Relaxed structures: Cu4BiP10

In Cu4BiP10, one Bi atom in 4 was replaced by Ge or Sn. All runs used one cell of 60 atoms, in which the atoms and the lattice relaxed.

Cu4BiP10 (R3m), relaxed in HSE06:
{"group": "R3m", "cell": {"a": 7.352, "c": 17.912}, "sites": [["Bi", "3a", 0, 0, 0.5656], ["Cu", "3a", 0, 0, 0.0004], ["Cu", "9b", 0.1787, 0.3575, 0.4585], ["P", "3a", 0, 0, 0.1286], ["P", "9b", 0.0135, 0.5067, 0.0001], ["P", "9b", 0.1706, 0.3413, 0.958], ["P", "9b", 0.1726, 0.3453, 0.8365]]}

Ge substituting for Bi in Cu4BiP10 (R3m), 1 in 4, relaxed in r2SCAN:
{"group": "R3m", "cell": {"a": 14.547, "c": 17.728}, "sites": [["Bi", "9b", 0.1672, 0.3344, 0.7734], ["Cu", "3a", 0, 0, 0.0005], ["Cu", "9b", 0.0643, 0.1287, 0.532], ["Cu", "9b", 0.1547, 0.0774, 0.2074], ["Cu", "9b", 0.167, 0.3341, 0.3333], ["Cu", "18c", 0.0917, 0.4039, 0.5436], ["Ge", "3a", 0, 0, 0.4162], ["P", "3a", 0, 0, 0.8733], ["P", "9b", 0.0801, 0.1603, 0.6611], ["P", "9b", 0.085, 0.1701, 0.0419], ["P", "9b", 0.087, 0.174, 0.1648], ["P", "9b", 0.1618, 0.0809, 0.83], ["P", "9b", 0.1627, 0.0813, 0.7067], ["P", "9b", 0.1663, 0.0832, 0.3329], ["P", "9b", 0.1686, 0.3373, 0.2064], ["P", "18c", 0.0059, 0.255, 0.0008], ["P", "18c", 0.0866, 0.4192, 0.0433], ["P", "18c", 0.0938, 0.426, 0.1664]]}

Ge substituting for Bi in Cu4BiP10 (R3m), 1 in 4, relaxed in PBEsol:
{"group": "R3m", "cell": {"a": 14.437, "c": 17.641}, "sites": [["Bi", "9b", 0.0015, 0.5007, 0.4417], ["Cu", "3a", 0, 0, 0.0004], ["Cu", "9b", 0.0627, 0.1253, 0.5317], ["Cu", "9b", 0.1565, 0.0783, 0.2072], ["Cu", "9b", 0.167, 0.3341, 0.3332], ["Cu", "18c", 0.0905, 0.4046, 0.5432], ["Ge", "3a", 0, 0, 0.4157], ["P", "3a", 0, 0, 0.874], ["P", "9b", 0.081, 0.162, 0.6601], ["P", "9b", 0.0847, 0.1693, 0.0417], ["P", "9b", 0.0868, 0.1737, 0.1649], ["P", "9b", 0.1624, 0.0812, 0.83], ["P", "9b", 0.1632, 0.0816, 0.7062], ["P", "9b", 0.1658, 0.0829, 0.3325], ["P", "9b", 0.1689, 0.3378, 0.207], ["P", "18c", 0, 0.2472, 0.3767], ["P", "18c", 0.0003, 0.239, 0.5004], ["P", "18c", 0.0044, 0.2543, 0.0007]]}

Ge substituting for Bi in Cu4BiP10 (R3m), 1 in 4, relaxed in HSE06:
{"group": "R3m", "cell": {"a": 14.601, "c": 17.884}, "sites": [["Bi", "9b", 0.0045, 0.5022, 0.5688], ["Cu", "3a", 0, 0, 0.9995], ["Cu", "9b", 0.0009, 0.5004, 0.0001], ["Cu", "9b", 0.0779, 0.1558, 0.792], ["Cu", "9b", 0.1317, 0.0658, 0.4675], ["Cu", "18c", 0.0208, 0.2622, 0.1222], ["Ge", "3a", 0, 0, 0.5862], ["P", "3a", 0, 0, 0.1277], ["P", "9b", 0.0037, 0.5018, 0.1278], ["P", "9b", 0.0802, 0.1605, 0.1704], ["P", "9b", 0.0808, 0.1617, 0.292], ["P", "9b", 0.0835, 0.1669, 0.6659], ["P", "9b", 0.1579, 0.079, 0.3382], ["P", "9b", 0.1709, 0.0854, 0.9562], ["P", "9b", 0.1749, 0.0875, 0.835], ["P", "18c", 0.0015, 0.2475, 0.6222], ["P", "18c", 0.0026, 0.2425, 0.5007], ["P", "18c", 0.0854, 0.4102, 0.665]]}

Sn substituting for Bi in Cu4BiP10 (R3m), 1 in 4, relaxed in r2SCAN:
{"group": "R3m", "cell": {"a": 14.626, "c": 17.77}, "sites": [["Bi", "9b", 0.1677, 0.3355, 0.774], ["Cu", "3a", 0, 0, 0.9999], ["Cu", "9b", 0.0807, 0.1614, 0.5377], ["Cu", "9b", 0.1541, 0.077, 0.2074], ["Cu", "9b", 0.1669, 0.3337, 0.3331], ["Cu", "18c", 0.0907, 0.408, 0.5421], ["P", "3a", 0, 0, 0.8728], ["P", "9b", 0.0805, 0.161, 0.6642], ["P", "9b", 0.0847, 0.1695, 0.0413], ["P", "9b", 0.0861, 0.1722, 0.1642], ["P", "9b", 0.1617, 0.0809, 0.8302], ["P", "9b", 0.1631, 0.0815, 0.7072], ["P", "9b", 0.1673, 0.3346, 0.206], ["P", "9b", 0.1701, 0.085, 0.3325], ["P", "18c", 0.0049, 0.2529, 0.9999], ["P", "18c", 0.0851, 0.4162, 0.0415], ["P", "18c", 0.0884, 0.4182, 0.1646], ["Sn", "3a", 0, 0, 0.4294]]}

Sn substituting for Bi in Cu4BiP10 (R3m), 1 in 4, relaxed in PBEsol:
{"group": "R3m", "cell": {"a": 14.481, "c": 17.691}, "sites": [["Bi", "9b", 0.0015, 0.5008, 0.4423], ["Cu", "3a", 0, 0, 0.0002], ["Cu", "9b", 0.0675, 0.1349, 0.5355], ["Cu", "9b", 0.1577, 0.0789, 0.2056], ["Cu", "9b", 0.1669, 0.3339, 0.3331], ["Cu", "18c", 0.0903, 0.4054, 0.543], ["P", "3a", 0, 0, 0.874], ["P", "9b", 0.0809, 0.1619, 0.6623], ["P", "9b", 0.0845, 0.169, 0.0413], ["P", "9b", 0.0865, 0.173, 0.1644], ["P", "9b", 0.1625, 0.0813, 0.8305], ["P", "9b", 0.1636, 0.0818, 0.7071], ["P", "9b", 0.1684, 0.3368, 0.2068], ["P", "9b", 0.1734, 0.0867, 0.3297], ["P", "18c", 0.0025, 0.2522, 0.0006], ["P", "18c", 0.0843, 0.4169, 0.0427], ["P", "18c", 0.0929, 0.4255, 0.1664], ["Sn", "3a", 0, 0, 0.4179]]}

Sn substituting for Bi in Cu4BiP10 (R3m), 1 in 4, relaxed in HSE06:
{"group": "R3m", "cell": {"a": 14.666, "c": 17.923}, "sites": [["Bi", "9b", 0.1691, 0.3383, 0.7653], ["Cu", "3a", 0, 0, 0.0001], ["Cu", "9b", 0.0772, 0.1545, 0.537], ["Cu", "9b", 0.1564, 0.0782, 0.2073], ["Cu", "9b", 0.167, 0.334, 0.3332], ["Cu", "18c", 0.0914, 0.4073, 0.5435], ["P", "3a", 0, 0, 0.872], ["P", "9b", 0.0792, 0.1583, 0.6642], ["P", "9b", 0.0851, 0.1702, 0.0433], ["P", "9b", 0.0868, 0.1735, 0.1645], ["P", "9b", 0.1603, 0.0802, 0.8298], ["P", "9b", 0.1618, 0.0809, 0.7084], ["P", "9b", 0.1675, 0.335, 0.2052], ["P", "9b", 0.1724, 0.0862, 0.3329], ["P", "18c", 0.007, 0.2539, 0.0012], ["P", "18c", 0.0857, 0.4161, 0.0433], ["P", "18c", 0.0896, 0.4185, 0.1647], ["Sn", "3a", 0, 0, 0.423]]}
